Relaxed point defects in BCuS2 (I-42d)

Each is one defect in a periodic cell, named by the atoms that it adds and removes. Nearby atoms may have rearranged, and its site needn't be the most stable one. Unless it was free, the lattice is the bulk crystal's, which may come from another functional.

P in place of one S atom (B32Cu32PS63, charge -1), relaxed in r2SCAN:
128
Lattice="0 -9.9759 -9.0419 -9.9759 0 -9.0419 9.9759 0 -9.0419" pbc="T T T"
Cu -2.467 -9.969 -24.866
S -1.25 -8.444 -23.723
Cu 0.007 -9.964 -22.62
B -2.492 -7.492 -22.6
S -3.478 -8.729 -21.466
S 1.52 -8.728 -21.475
S -1.519 -6.234 -21.466
B 2.498 -9.972 -20.347
Cu 0.002 -7.484 -20.349
B -2.494 -4.99 -20.34
S -6.221 -9 -19.226
S -1.244 -8.997 -19.213
S 3.749 -8.996 -19.212
S -3.741 -5.966 -19.208
S 1.249 -5.964 -19.214
S -1.244 -4.008 -19.217
B -9.944 -9.953 -18.058
Cu -2.494 -7.482 -18.087
Cu 2.5 -7.479 -18.091
B -4.987 -4.99 -18.071
B 0.004 -4.982 -18.079
Cu -2.486 -2.494 -18.083
P -8.95 -8.727 -16.954
S -4.012 -8.727 -16.952
S 0.984 -8.727 -16.952
S 5.98 -8.728 -16.952
S -5.969 -6.241 -16.967
S -0.978 -6.235 -16.954
S 4.013 -6.237 -16.956
S -4.005 -3.736 -16.951
S 0.984 -3.736 -16.952
S -0.98 -1.262 -16.956
Cu -7.503 -9.962 -15.838
B -9.94 -7.507 -15.841
B -4.996 -7.479 -15.819
B 0.002 -7.48 -15.819
B 4.997 -7.482 -15.824
Cu -7.482 -5.009 -15.826
Cu -2.489 -4.982 -15.824
Cu 2.496 -4.991 -15.831
B -4.981 -2.494 -15.816
B 0 -2.481 -15.821
S -6.223 -8.456 -14.677
S -1.247 -8.461 -14.691
S 3.745 -8.461 -14.691
S -8.728 -6.49 -14.669
S -3.734 -6.495 -14.698
S 1.252 -6.502 -14.691
S 6.237 -6.502 -14.691
S -6.235 -3.48 -14.697
S -1.242 -3.473 -14.685
S 3.741 -3.473 -14.695
S -3.731 -1.512 -14.695
S 1.257 -1.52 -14.685
Cu 0.007 -9.974 -13.566
B -7.476 -7.47 -13.566
B -2.497 -7.48 -13.557
B 2.497 -7.485 -13.553
Cu -4.983 -4.986 -13.568
Cu 0.006 -4.99 -13.564
Cu 4.989 -4.985 -13.572
Cu 9.972 -4.984 -13.559
B -7.473 -2.499 -13.558
B -2.49 -2.495 -13.558
B 2.484 -2.497 -13.564
S -3.478 -8.733 -12.439
S 1.52 -8.732 -12.429
S -6.491 -6.231 -12.421
S -1.512 -6.237 -12.427
S 3.474 -6.229 -12.43
S -8.453 -3.743 -12.431
S -3.474 -3.742 -12.43
S 1.516 -3.742 -12.432
S 6.501 -3.742 -12.432
S -6.492 -1.248 -12.44
S -1.511 -1.241 -12.434
S 3.473 -1.248 -12.433
B -2.491 -9.968 -11.3
Cu -4.978 -7.483 -11.303
Cu 0.001 -7.494 -11.297
Cu 4.986 -7.475 -11.303
B -7.472 -4.983 -11.3
B -2.489 -4.987 -11.299
B 2.485 -4.982 -11.296
Cu -4.988 -2.495 -11.305
Cu 0.004 -2.493 -11.31
Cu 4.984 -2.496 -11.303
B -7.476 -0.011 -11.291
B -2.497 -0.003 -11.3
S -1.249 -9.016 -10.181
S -3.734 -5.97 -10.167
S 1.255 -5.961 -10.179
S -6.231 -4.002 -10.163
S -1.238 -4.008 -10.177
S 3.745 -4.007 -10.168
S -8.733 -0.991 -10.193
S -3.739 -0.986 -10.163
S 1.25 -0.979 -10.171
S 6.232 -0.98 -10.172
Cu -2.465 -7.488 -9.051
Cu -7.48 -2.476 -9.05
Cu 2.47 -7.497 -9.038
B -4.98 -4.987 -9.041
B 0 -5.002 -9.038
Cu -2.485 -2.499 -9.049
Cu 2.499 -2.491 -9.044
B -4.999 -0.002 -9.038
B 0.002 -0.002 -9.039
B 4.996 0 -9.034
S -0.978 -6.225 -7.906
S -4.003 -3.743 -7.909
S 0.986 -3.743 -7.91
S -5.972 -1.244 -7.897
S -0.978 -1.25 -7.909
S 4.012 -1.248 -7.906
Cu -2.487 -4.989 -6.793
B -4.987 -2.492 -6.789
B 0.006 -2.5 -6.779
Cu -2.496 -0.001 -6.788
Cu 2.496 -0.001 -6.781
S -3.738 -1.515 -5.655
S -1.247 -3.474 -5.646
S 1.252 -1.518 -5.648
B -2.494 -2.492 -4.52
Cu -4.988 -0.007 -4.53
Cu 4.999 0.001 -4.529
S -1.518 -1.245 -3.397
Cu -0.005 -2.497 -2.274

P in place of one S atom (B32Cu32PS63, atomic moments summing to 0.7 μB), relaxed in r2SCAN:
128
Lattice="0 -9.9759 -9.0419 -9.9759 0 -9.0419 9.9759 0 -9.0419" pbc="T T T"
B 0.002 -7.487 -24.856
S -1.262 -8.452 -23.726
Cu 0 -9.965 -22.614
B -2.499 -7.485 -22.597
S -3.48 -8.733 -21.469
S 1.514 -8.726 -21.476
S -1.522 -6.235 -21.468
B 2.492 -9.972 -20.344
Cu -0.004 -7.482 -20.348
S -6.221 -9.013 -19.231
S -1.246 -8.996 -19.212
S 3.741 -8.995 -19.215
S -3.745 -5.968 -19.211
S 1.246 -5.965 -19.216
S -1.249 -4.009 -19.216
Cu -7.494 -7.526 -18.066
Cu -2.49 -7.478 -18.09
Cu 2.494 -7.479 -18.091
B 0.001 -4.985 -18.084
P -8.993 -8.727 -16.957
S -4.005 -8.728 -16.953
S 0.98 -8.727 -16.954
S 5.97 -8.728 -16.954
S -5.96 -6.234 -16.959
S -0.979 -6.234 -16.955
S 4.007 -6.237 -16.956
S -4.007 -3.736 -16.951
S 0.982 -3.735 -16.958
S -0.989 -1.253 -16.963
Cu -7.494 -9.928 -15.864
B -4.979 -7.478 -15.82
B 0 -7.482 -15.823
B 4.988 -7.484 -15.825
Cu -7.484 -5.005 -15.825
Cu -2.486 -4.978 -15.829
Cu 2.488 -4.993 -15.832
Cu 7.475 -4.989 -15.826
B -0.007 -2.483 -15.84
B 4.994 -2.503 -15.822
Cu -2.487 0 -15.827
S -1.249 -8.463 -14.694
S 3.738 -8.463 -14.693
S -6.224 -8.447 -14.677
S -8.738 -6.484 -14.667
S -3.733 -6.492 -14.697
S 1.248 -6.503 -14.693
S 6.23 -6.504 -14.691
S -6.236 -3.48 -14.698
S -1.238 -3.466 -14.69
S 3.738 -3.48 -14.695
S -3.737 -1.513 -14.695
S 1.252 -1.494 -14.714
B -7.487 -7.463 -13.555
B -2.495 -7.482 -13.564
B 2.491 -7.487 -13.56
Cu -4.985 -4.984 -13.568
Cu 0.002 -4.99 -13.568
Cu 4.983 -4.991 -13.569
Cu 9.962 -4.975 -13.555
B -7.48 -2.501 -13.563
B -2.491 -2.491 -13.561
B 2.498 -2.488 -13.57
B 7.477 -2.496 -13.561
S -3.48 -8.729 -12.44
S 1.513 -8.734 -12.432
S -6.496 -6.229 -12.423
S -1.513 -6.236 -12.433
S 3.471 -6.235 -12.431
S -8.456 -3.743 -12.434
S -3.472 -3.741 -12.433
S 1.515 -3.741 -12.434
S 6.495 -3.745 -12.433
S -6.497 -1.251 -12.443
S -1.511 -1.242 -12.433
S 3.471 -1.245 -12.436
Cu -4.985 -7.483 -11.304
Cu -0.009 -7.495 -11.306
Cu 4.984 -7.485 -11.303
B -7.478 -4.983 -11.3
B -2.491 -4.989 -11.302
B 2.498 -4.994 -11.295
B 7.479 -4.989 -11.301
Cu -4.99 -2.498 -11.309
Cu 0 -2.493 -11.308
Cu 4.978 -2.497 -11.309
Cu 9.961 -2.51 -11.323
B -7.487 -0.02 -11.309
B -2.494 -0.001 -11.299
S -1.263 -9.008 -10.185
S -3.74 -5.968 -10.171
S 1.243 -5.987 -10.155
S -6.233 -4.002 -10.167
S -1.236 -4.013 -10.175
S 3.739 -4.005 -10.17
S -8.742 -0.997 -10.201
S -3.737 -0.989 -10.167
S 1.246 -0.979 -10.172
S 6.224 -0.981 -10.176
B 0 -9.968 -9.052
Cu -2.486 -7.482 -9.051
Cu -7.481 -2.475 -9.053
Cu 7.477 -2.496 -9.05
B -4.987 -4.989 -9.041
B -0.01 -4.998 -9.022
B 4.992 -4.981 -9.039
Cu -2.484 -2.502 -9.048
Cu 2.491 -2.491 -9.045
B -4.981 -0.005 -9.04
B -0.001 -0.001 -9.038
B 4.986 0 -9.038
S -0.991 -6.232 -7.904
S -4.005 -3.744 -7.912
S 0.98 -3.745 -7.907
S -5.96 -1.253 -7.903
S -0.98 -1.252 -7.911
S 4.005 -1.249 -7.911
B 0.001 -2.497 -6.778
B 4.988 -2.493 -6.779
Cu -2.493 -0.006 -6.786
Cu 2.49 -0.002 -6.785
S -3.742 -1.515 -5.653
S -1.253 -3.474 -5.649
S 1.249 -1.517 -5.65
Cu -4.989 0.001 -4.53
Cu -0.001 -0.002 -4.528
Cu 4.992 0.001 -4.53
S -1.522 -1.248 -3.398
B -2.502 -0.001 -2.268
